Relaxed surfaces of FeGaTeO6 (P-31c)

Miller indices refer to the conventional cell with roughly a = 5.1 Å, c = 8.9 Å. A slab's termination, or an adsorbate's site, needn't be the most stable one. Unless it was free, the lattice is the bulk crystal's, which may come from another functional.

A (10-12) slab with OH added as an adsorbate (6 Fe, 6 Ga, 1 H, 37 O and 6 Te atoms, net moment 1 μB), relaxed in r2SCAN with the first 34 atoms held:
56
Lattice="5.0043 0 0 0 12.3301 0 0 0 22.8918" pbc="T T F"
O 4.055 2.809 5.857
O 1.485 8.959 5.949
O 3.423 5.398 6.338
O 1.023 11.695 6.286
O 1.745 1.996 6.685
Te 2.676 3.729 6.713
Ga 0.2 10.121 6.725
O 4.107 7.97 6.763
O 0.937 4.405 7.074
Fe 2.405 0.022 7.187
O 3.423 10.475 7.154
Fe 4.896 6.268 7.266
Ga 0.09 2.521 7.424
Te 2.52 8.74 7.493
O 4.238 0.816 7.882
O 1.683 7.012 7.89
O 3.405 3.412 8.411
O 0.973 9.581 8.42
O 4.156 5.948 9.026
O 1.631 12.174 9.004
O 0.807 2.357 9.297
O 3.316 8.551 9.268
Te 4.995 0.642 9.636
Ga 2.479 6.82 9.669
O 1.595 5.025 9.934
O 4.174 11.239 9.89
Fe 2.502 3.19 10.196
Fe 0 9.356 10.196
O 3.409 1.356 10.457
O 0.83 7.472 10.502
Ga 2.525 11.891 10.722
Te 0.01 5.739 10.756
O 4.197 4.024 11.095
O 1.688 10.16 11.124
O 0.842 0.426 11.357
O 3.374 6.542 11.386
O 4.031 9.117 11.949
O 1.634 2.981 12.065
O 0.815 5.586 12.508
O 3.286 11.67 12.537
Ga 4.922 3.767 12.886
Te 2.483 9.936 12.891
Fe 0.038 0.252 13.111
O 4.001 2.017 13.146
Fe 2.572 6.298 13.172
O 1.611 8.092 13.199
O 3.223 4.539 13.592
Ga 4.874 8.684 13.612
O 0.859 10.546 13.648
Te 2.329 2.685 13.892
O 1.467 0.994 14.028
O 3.893 6.999 13.952
O 3.484 9.637 14.449
O 0.82 3.608 14.515
O 3.1 2.6 15.631
H 4.047 2.823 15.568

A (10-12) slab (6 Fe, 6 Ga, 36 O and 6 Te atoms), relaxed in r2SCAN with the first 34 atoms held:
54
Lattice="5.0043 0 0 0 12.3301 0 0 0 22.8918" pbc="T T F"
O 4.055 2.809 5.857
O 1.485 8.959 5.949
O 3.423 5.398 6.338
O 1.023 11.695 6.286
O 1.745 1.996 6.685
Te 2.676 3.729 6.713
Ga 0.2 10.121 6.725
O 4.107 7.97 6.763
O 0.937 4.405 7.074
Fe 2.405 0.022 7.187
O 3.423 10.475 7.154
Fe 4.896 6.268 7.266
Ga 0.09 2.521 7.424
Te 2.52 8.74 7.493
O 4.238 0.816 7.882
O 1.683 7.012 7.89
O 3.405 3.412 8.411
O 0.973 9.581 8.42
O 4.156 5.948 9.026
O 1.631 12.174 9.004
O 0.807 2.357 9.297
O 3.316 8.551 9.268
Te 4.995 0.642 9.636
Ga 2.479 6.82 9.669
O 1.595 5.025 9.934
O 4.174 11.239 9.89
Fe 2.502 3.19 10.196
Fe 0 9.356 10.196
O 3.409 1.356 10.457
O 0.83 7.472 10.502
Ga 2.525 11.891 10.722
Te 0.01 5.739 10.756
O 4.197 4.024 11.095
O 1.688 10.16 11.124
O 0.848 0.434 11.365
O 3.373 6.537 11.388
O 1.599 2.969 11.98
O 4.031 9.13 11.972
O 0.767 5.566 12.509
O 3.322 11.699 12.501
Te 2.483 9.972 12.9
Ga 4.915 3.859 12.967
Fe 0.109 0.114 13.126
Fe 2.599 6.357 13.204
O 1.58 8.237 13.239
O 4.068 1.977 13.318
O 0.898 10.744 13.63
Te 2.329 2.652 13.679
O 3.26 4.386 13.705
Ga 4.802 8.587 13.665
O 1.582 0.983 14.053
O 3.98 7.015 14.108
O 3.52 9.753 14.443
O 0.95 3.573 14.534
